Relaxed structures from a DFT study of Zn on Ga's site at the Ga core of the 90° Shockley partial in GaAs (F-43m)

They can include metastable forms and reference structures, such as a clean host or a free molecule. Learned potentials proposed many of the starting structures, and made any amorphous part.

The defect in the dipole's cell (As288Ga287Zn, charge -1), relaxed in r2SCAN:
576
Lattice="19.6274 -19.6999 0.0151 21.968 19.6999 -0.0305 0 0 16.0337" pbc="T T T"
As 20.429 -16.825 0.01
Ga 22.723 -15.999 0.009
As 15.68 -13.528 0.01
As 22.626 -13.541 0.007
Ga 18.004 -12.708 0.011
As 10.981 -10.246 0.021
As 17.972 -10.249 0.007
Ga 20.293 -9.434 0.005
As 20.327 -6.975 0.005
As 27.203 -6.994 -0.001
Ga 22.644 -6.153 0.002
Ga 29.505 -6.203 0.019
Ga 8.595 -6.109 0.016
As 8.504 -3.655 0.016
As 22.766 -3.693 0
As 29.561 -3.744 0.012
Ga 3.808 -2.864 0.014
Ga 18.192 -2.862 0
Ga 25.084 -2.864 -0.007
As 18.532 -0.42 -0.001
Ga 1.104 0.416 0.022
As 35.444 2.83 0.003
As 21.14 2.872 -0.005
Ga 16.621 3.732 0.017
Ga 23.468 3.707 -0.007
Ga 37.756 3.714 -0.012
As 30.601 6.11 0.03
As 16.703 6.176 -0.001
As 23.58 6.163 -0.003
Ga 18.989 6.983 -0.002
Ga 25.907 6.978 0.002
Ga 32.938 6.965 -0.001
As 12.13 9.411 -0.008
As 19.021 9.434 0.002
As 25.945 9.439 -0.002
Ga 14.426 10.2 0.023
Ga 21.314 10.262 -0.006
Ga 28.27 10.265 0.01
As 21.278 12.719 -0.01
As 28.246 12.728 -0.006
Ga 16.685 13.462 -0.009
Ga 23.58 13.544 -0.012
As 23.471 16 -0.022
Ga 18.846 16.8 -0.02
As 3.443 -0.415 0.077
Ga 7.913 0.402 0.056
Ga 30.585 3.624 0.085
As 14.402 12.642 0.069
Ga 31.87 -3.017 0.215
Ga 13.914 0.649 0.281
As 32.427 -0.626 0.723
Ga 11.66 0.617 1.294
As 34.721 -0.615 1.742
Ga 12.181 -6.042 1.943
As 12.244 -3.563 1.852
As 28.791 -0.473 1.949
Ga 24.327 0.427 1.932
As 10.976 2.937 1.881
Ga 8.714 6.998 1.933
As 16.98 -16.814 2.012
Ga 19.287 -15.985 2.015
As 19.172 -13.533 2.012
As 26.049 -13.509 1.987
Ga 14.473 -12.739 2.016
Ga 21.48 -12.717 2.009
As 14.468 -10.257 2.009
As 21.442 -10.261 2.006
As 28.308 -10.266 1.987
Ga 30.616 -9.51 2.001
Ga 9.817 -9.381 2.029
Ga 16.804 -9.43 2.013
Ga 23.746 -9.437 2.005
As 30.603 -7.08 2.01
As 16.843 -6.963 2.018
As 23.771 -6.983 2.005
As 9.83 -6.891 2.016
Ga 19.18 -6.15 2.011
Ga 26.076 -6.178 2
As 5.024 -3.667 2.026
As 19.308 -3.691 2.015
As 26.167 -3.719 1.998
Ga 35.103 -3.035 2.008
Ga 21.644 -2.857 2.001
Ga 28.47 -2.932 2.013
Ga 14.691 -2.806 1.981
As 21.974 -0.409 1.983
Ga 17.503 0.412 2.035
Ga 39.269 0.433 1.972
As 4.233 2.871 2.001
As 17.729 2.867 2.011
As 24.638 2.874 1.986
Ga 34.154 3.579 2.008
Ga 6.49 3.749 1.959
Ga 20.023 3.695 2.009
Ga 27.008 3.673 1.997
Ga 13.233 3.805 1.953
As 27.087 6.142 2
As 34.101 6.079 1.995
As 13.266 6.231 1.993
As 20.126 6.152 2.002
Ga 29.434 6.949 2.04
Ga 15.568 6.973 2.003
Ga 22.43 6.986 2.002
As 15.578 9.413 2.024
As 22.47 9.445 2.001
As 29.463 9.436 2.014
Ga 17.865 10.235 2.006
Ga 24.783 10.273 2.001
As 17.829 12.685 2.007
As 24.759 12.733 1.995
Ga 20.112 13.522 1.996
Ga 27.078 13.573 2.001
As 20.001 15.976 1.984
Ga 22.281 16.816 1.98
As 21.954 19.273 1.985
Ga 32.889 -6.306 2.115
Ga 7.346 -2.787 2.062
As 15.216 -0.404 2.066
Ga 4.649 0.423 2.064
As 31.708 2.775 2.137
As 32.853 -3.872 2.239
As 7.031 -0.336 2.2
Ga 31.034 0.399 2.453
As 11.757 -0.355 3.63
Ga 11.2 -2.74 3.913
As 38.071 -0.429 3.913
Ga 27.646 0.408 3.903
Ga 35.689 0.417 3.879
Ga 9.867 3.794 3.909
As 9.848 6.228 3.938
As 20.437 -16.824 4.019
Ga 22.731 -15.997 4.022
As 15.676 -13.54 4.015
As 22.621 -13.546 4.014
Ga 18.002 -12.717 4.014
Ga 24.915 -12.726 4.006
As 10.982 -10.257 4.026
As 17.974 -10.259 4.012
As 24.867 -10.278 4.008
Ga 27.165 -9.485 3.996
Ga 13.306 -9.381 4.005
Ga 20.294 -9.441 4.01
As 20.33 -6.984 4.009
As 27.159 -7.049 4.005
As 13.326 -6.895 3.983
Ga 29.467 -6.335 4.013
Ga 22.643 -6.155 4.006
Ga 15.685 -6.108 4.022
Ga 8.675 -5.994 4.027
As 29.459 -3.918 4.002
As 36.233 -3.769 4.032
As 22.763 -3.699 4.002
As 15.783 -3.645 4.031
As 8.702 -3.489 4.03
Ga 3.783 -2.876 4.018
Ga 25.076 -2.876 3.998
Ga 18.165 -2.848 4.018
As 3.441 -0.422 4.016
As 25.349 -0.422 3.973
Ga 1.125 0.421 3.994
Ga 14.058 0.398 4.048
Ga 20.876 0.42 4.024
As 28.15 2.832 4.024
As 14.284 2.87 3.96
As 21.163 2.871 4.007
As 35.414 2.86 3.996
As 7.576 2.998 3.987
Ga 16.58 3.676 4.002
Ga 23.49 3.703 3.998
Ga 37.752 3.702 3.978
As 16.678 6.134 4.01
As 23.595 6.165 4
Ga 12.142 7.008 3.995
Ga 18.975 6.955 4.005
Ga 25.924 6.99 4.002
Ga 32.94 6.951 4.008
As 12.127 9.439 4.009
As 19.008 9.41 4.007
As 25.969 9.46 4.001
Ga 14.436 10.187 4.036
Ga 21.303 10.248 4.005
Ga 28.299 10.306 4.01
As 21.268 12.705 4
As 28.307 12.789 3.999
Ga 16.684 13.478 4.019
Ga 23.569 13.532 3.996
As 23.453 15.987 3.987
Ga 18.847 16.818 3.98
As 18.529 -0.408 4.077
Ga 30.569 3.616 4.132
As 30.596 6.102 4.073
As 14.42 12.619 4.079
Ga 31.669 -3.044 4.243
Ga 8.074 0.609 4.286
As 31.154 -0.638 4.77
Ga 10.313 0.6 5.328
As 28.851 -0.62 5.762
As 34.775 -0.479 5.928
Ga 39.247 0.42 5.927
As 10.94 2.924 5.901
As 16.956 -16.823 6.016
Ga 19.27 -15.996 6.02
As 19.161 -13.541 6.021
As 26.047 -13.507 6.025
Ga 14.509 -12.698 6.019
Ga 21.472 -12.725 6.02
As 21.433 -10.269 6.018
As 28.31 -10.265 6.001
As 14.486 -10.231 6.006
Ga 30.612 -9.491 6.031
Ga 9.818 -9.386 6.03
Ga 16.82 -9.424 6.015
Ga 23.736 -9.447 6.01
As 30.602 -7.058 6.039
As 16.859 -6.967 6.009
As 23.756 -6.996 6.013
As 9.829 -6.897 6.028
Ga 19.192 -6.153 6.013
Ga 26.061 -6.207 6.011
Ga 12.178 -6.045 6.008
As 26.128 -3.758 6.011
As 4.999 -3.697 6.014
As 19.321 -3.699 6.009
As 12.232 -3.561 6.006
Ga 28.425 -3.024 5.986
Ga 21.656 -2.865 6.009
Ga 35.076 -2.945 6.018
Ga 7.307 -2.808 6.013
As 21.993 -0.419 6.018
Ga 24.308 0.438 5.998
As 4.234 2.876 6.013
As 17.698 2.864 6.012
As 24.626 2.883 6.009
Ga 13.236 3.706 5.97
Ga 20.013 3.684 6.005
Ga 26.978 3.701 6.002
Ga 34.233 3.695 6.038
Ga 6.504 3.752 6.017
As 20.121 6.145 6.009
As 13.254 6.158 5.991
As 27.077 6.163 6.014
As 34.154 6.157 6.011
Ga 15.552 6.949 6.018
Ga 8.715 6.993 5.962
Ga 22.43 6.974 6.005
Ga 29.42 6.978 6.049
As 15.571 9.394 6.039
As 22.466 9.433 6.007
As 29.457 9.454 6.022
Ga 17.863 10.214 6.012
Ga 24.78 10.258 6.005
As 17.836 12.663 6.01
As 24.749 12.717 5.999
Ga 20.112 13.526 6.002
Ga 27.065 13.549 5.997
As 20.002 15.986 5.989
Ga 22.284 16.825 5.989
As 21.97 19.285 5.963
Ga 32.897 -6.295 6.093
Ga 14.646 -2.778 6.056
As 6.75 -0.4 6.092
Ga 4.47 0.413 6.054
Ga 17.327 0.419 6.072
As 32.865 -3.859 6.173
As 14.934 -0.331 6.199
As 31.907 2.827 6.152
Ga 32.549 0.445 6.46
As 10.202 -0.383 7.639
Ga 10.818 -2.768 7.914
As 25.509 -0.421 7.94
Ga 27.899 0.42 7.899
Ga 35.928 0.393 7.883
Ga 9.88 3.764 7.929
As 20.428 -16.826 8.025
Ga 22.722 -15.999 8.025
As 15.68 -13.528 8.027
As 22.625 -13.541 8.023
Ga 18.004 -12.709 8.028
Ga 24.911 -12.684 8.017
As 10.981 -10.247 8.038
As 17.972 -10.249 8.025
As 24.88 -10.239 8.016
Ga 13.316 -9.41 8.014
Ga 20.293 -9.435 8.023
Ga 27.186 -9.444 8.006
As 20.327 -6.976 8.024
As 27.202 -6.994 8.016
As 13.357 -6.939 7.991
Ga 22.644 -6.154 8.02
Ga 29.504 -6.202 8.035
Ga 8.596 -6.11 8.034
Ga 15.708 -6.139 8.015
As 36.225 -3.796 8.005
As 8.504 -3.655 8.033
As 15.837 -3.687 8.009
As 22.766 -3.693 8.018
As 29.56 -3.742 8.029
Ga 3.808 -2.865 8.03
Ga 18.194 -2.867 8.016
Ga 25.085 -2.864 8.01
As 18.538 -0.425 8.017
As 38.223 -0.436 7.965
Ga 1.102 0.415 8.036
Ga 20.856 0.421 8
As 35.443 2.829 8.021
As 7.631 2.878 7.999
As 21.148 2.87 8.011
As 28.187 2.859 7.984
As 14.359 2.999 8.003
Ga 16.641 3.743 8.019
Ga 23.474 3.708 8.009
Ga 37.756 3.714 8.005
As 30.601 6.11 8.048
As 9.843 6.2 7.963
As 16.707 6.181 8.025
As 23.581 6.163 8.015
Ga 12.144 6.968 8.001
Ga 18.998 6.985 8.016
Ga 25.909 6.978 8.019
Ga 32.938 6.965 8.017
As 12.132 9.403 8.005
As 19.02 9.434 8.02
As 25.946 9.439 8.015
Ga 14.427 10.196 8.045
Ga 21.315 10.262 8.011
Ga 28.271 10.265 8.027
As 21.277 12.718 8.007
As 28.246 12.729 8.011
Ga 16.684 13.46 8.008
Ga 23.579 13.543 8.005
As 23.47 15.999 7.995
Ga 18.846 16.798 7.997
As 3.441 -0.415 8.091
Ga 7.91 0.398 8.073
Ga 30.586 3.624 8.103
As 14.402 12.639 8.085
Ga 31.87 -3.017 8.232
Ga 13.89 0.618 8.289
As 32.427 -0.626 8.74
Ga 11.645 0.616 9.328
As 34.721 -0.615 9.759
As 12.245 -3.563 9.869
Ga 24.327 0.427 9.95
As 10.973 2.935 9.917
As 16.98 -16.814 10.028
Ga 19.287 -15.985 10.032
As 19.172 -13.533 10.029
As 26.049 -13.51 10.005
Ga 14.473 -12.739 10.033
Ga 21.48 -12.717 10.026
As 14.468 -10.258 10.026
As 21.442 -10.261 10.024
As 28.308 -10.265 10.005
Ga 30.616 -9.511 10.018
Ga 9.817 -9.381 10.047
Ga 16.804 -9.43 10.031
Ga 23.746 -9.437 10.024
As 30.604 -7.081 10.023
As 16.843 -6.963 10.036
As 23.771 -6.983 10.022
As 9.83 -6.891 10.033
Ga 19.18 -6.151 10.029
Ga 26.076 -6.178 10.018
Ga 12.181 -6.041 9.96
As 5.022 -3.669 10.043
As 19.308 -3.691 10.034
As 26.167 -3.719 10.015
Ga 35.103 -3.035 10.025
Ga 21.644 -2.857 10.019
Ga 28.47 -2.932 10.03
Ga 14.692 -2.807 9.991
As 28.79 -0.473 9.966
As 21.974 -0.409 10.002
Ga 17.499 0.413 10.045
Ga 39.27 0.433 9.988
As 4.233 2.87 10.013
As 17.724 2.868 10.02
As 24.637 2.874 10.005
Ga 34.154 3.579 10.026
Ga 6.491 3.747 9.978
Ga 20.02 3.695 10.017
Ga 27.007 3.673 10.015
Ga 13.232 3.799 10
As 27.087 6.142 10.018
As 34.101 6.079 10.012
As 13.266 6.227 10.028
As 20.125 6.152 10.022
Ga 8.713 6.999 9.97
Ga 15.567 6.971 10.035
Ga 22.429 6.985 10.02
As 15.578 9.412 10.045
As 22.469 9.444 10.018
As 29.463 9.436 10.031
Ga 17.864 10.234 10.027
Ga 24.782 10.272 10.018
As 17.828 12.684 10.024
As 24.758 12.733 10.012
Ga 20.112 13.521 10.013
Ga 27.077 13.572 10.018
As 20.001 15.976 10
Ga 22.281 16.816 9.997
As 21.954 19.273 10.002
Ga 32.889 -6.306 10.132
Ga 7.344 -2.789 10.079
As 15.213 -0.406 10.075
Ga 4.644 0.422 10.078
Ga 29.434 6.949 10.058
As 7.022 -0.339 10.213
As 31.708 2.775 10.155
As 32.853 -3.873 10.255
Ga 31.034 0.399 10.471
As 11.759 -0.349 11.656
Ga 11.2 -2.731 11.929
As 38.073 -0.428 11.931
Ga 27.645 0.407 11.92
Ga 35.691 0.417 11.896
As 20.438 -16.824 12.034
Ga 22.733 -15.998 12.037
As 15.677 -13.54 12.032
As 22.621 -13.546 12.031
Ga 18.002 -12.717 12.031
Ga 24.916 -12.728 12.025
As 10.982 -10.256 12.043
As 17.974 -10.259 12.03
As 24.869 -10.28 12.025
Ga 27.166 -9.485 12.016
Ga 13.306 -9.38 12.022
Ga 20.294 -9.441 12.028
As 20.33 -6.984 12.027
As 27.16 -7.049 12.022
As 13.325 -6.893 12
Ga 29.468 -6.336 12.028
Ga 22.643 -6.155 12.024
Ga 15.684 -6.103 12.038
Ga 8.674 -5.991 12.044
As 29.46 -3.919 12.018
As 36.234 -3.768 12.048
As 22.762 -3.699 12.02
As 15.78 -3.639 12.047
As 8.702 -3.486 12.047
Ga 3.782 -2.876 12.035
Ga 25.075 -2.876 12.015
Ga 18.161 -2.843 12.034
As 3.441 -0.422 12.034
As 25.348 -0.422 11.991
Ga 1.126 0.421 12.011
Ga 20.869 0.422 12.039
As 28.149 2.831 12.042
As 14.272 2.876 11.984
As 21.153 2.873 12.021
As 35.414 2.86 12.013
As 7.568 2.989 12
Ga 16.552 3.664 12.009
Ga 23.482 3.703 12.013
Ga 37.753 3.702 11.995
Ga 9.861 3.782 11.966
As 16.672 6.127 12.036
As 9.857 6.222 11.961
As 23.593 6.165 12.018
Ga 12.153 7.012 12.048
Ga 18.965 6.952 12.024
Ga 25.922 6.99 12.019
Ga 32.94 6.951 12.025
As 12.125 9.443 12.022
As 19.007 9.408 12.025
As 25.968 9.46 12.018
Ga 21.301 10.247 12.022
Ga 28.299 10.306 12.027
As 21.268 12.704 12.017
As 28.306 12.79 12.016
Ga 16.685 13.48 12.036
Ga 23.569 13.532 12.013
As 23.453 15.987 12.003
Ga 18.848 16.819 11.997
As 18.522 -0.402 12.093
Ga 14.064 0.43 12.052
Ga 30.568 3.616 12.15
As 30.596 6.102 12.09
Ga 14.435 10.188 12.058
As 14.421 12.621 12.095
Ga 31.669 -3.044 12.259
Ga 8.073 0.596 12.296
As 31.154 -0.639 12.787
Ga 10.302 0.623 13.343
As 28.851 -0.621 13.779
As 34.775 -0.478 13.944
Ga 39.248 0.421 13.945
As 10.966 2.907 13.913
As 16.958 -16.823 14.033
Ga 19.272 -15.997 14.037
As 19.162 -13.541 14.038
As 26.05 -13.51 14.041
Ga 14.51 -12.697 14.036
Ga 21.473 -12.725 14.037
As 21.434 -10.269 14.035
As 28.312 -10.268 14.019
As 14.486 -10.23 14.023
Ga 30.614 -9.489 14.047
Ga 9.818 -9.384 14.047
Ga 16.819 -9.42 14.032
Ga 23.737 -9.447 14.027
As 16.857 -6.962 14.026
As 23.757 -6.996 14.03
As 9.829 -6.895 14.045
Ga 26.062 -6.206 14.028
Ga 19.19 -6.149 14.03
Ga 12.177 -6.04 14.024
As 26.128 -3.758 14.028
As 4.998 -3.698 14.031
As 19.318 -3.695 14.025
As 12.232 -3.556 14.022
Ga 28.426 -3.026 14.003
Ga 21.653 -2.863 14.026
Ga 35.077 -2.944 14.035
Ga 7.306 -2.806 14.03
As 21.988 -0.416 14.035
Ga 24.304 0.439 14.015
As 4.232 2.875 14.03
As 17.683 2.871 14.03
As 24.62 2.884 14.025
Ga 6.503 3.746 14.032
Zn 13.242 3.702 13.99
Ga 19.998 3.682 14.021
Ga 26.974 3.701 14.019
As 13.255 6.134 14.009
As 20.117 6.144 14.026
As 27.076 6.162 14.031
As 34.155 6.157 14.028
Ga 8.721 6.989 13.979
Ga 15.521 6.954 14.035
Ga 22.425 6.973 14.021
As 22.466 9.433 14.023
As 29.457 9.454 14.039
Ga 17.864 10.22 14.029
Ga 24.779 10.257 14.022
As 17.839 12.668 14.027
As 24.749 12.716 14.016
Ga 20.114 13.53 14.019
Ga 27.064 13.55 14.014
As 20.004 15.989 14.006
Ga 22.286 16.827 14.006
As 21.972 19.287 13.981
As 30.602 -7.056 14.056
Ga 32.897 -6.294 14.109
Ga 14.645 -2.762 14.072
As 6.748 -0.4 14.111
Ga 4.47 0.413 14.072
Ga 17.317 0.429 14.088
Ga 34.234 3.695 14.055
Ga 29.419 6.978 14.066
As 15.577 9.4 14.056
As 32.866 -3.858 14.189
As 14.926 -0.317 14.211
As 31.908 2.827 14.169
Ga 32.549 0.444 14.477
As 10.204 -0.382 15.651
Ga 10.816 -2.763 15.93
Ga 27.898 0.42 15.915
Ga 35.928 0.394 15.9
Ga 9.881 3.747 15.905
Ga 24.912 -12.686 16.031
As 24.881 -10.24 16.032
Ga 13.316 -9.408 16.031
Ga 27.188 -9.445 16.021
As 13.356 -6.937 16.006
Ga 15.706 -6.133 16.033
As 36.226 -3.794 16.022
As 15.833 -3.679 16.026
As 25.507 -0.421 15.955
As 38.223 -0.435 15.982
Ga 20.851 0.423 16.018
As 7.625 2.879 16.02
As 28.185 2.859 16
As 14.354 3.009 16.014
As 9.853 6.191 15.974
Ga 12.155 6.977 15.982
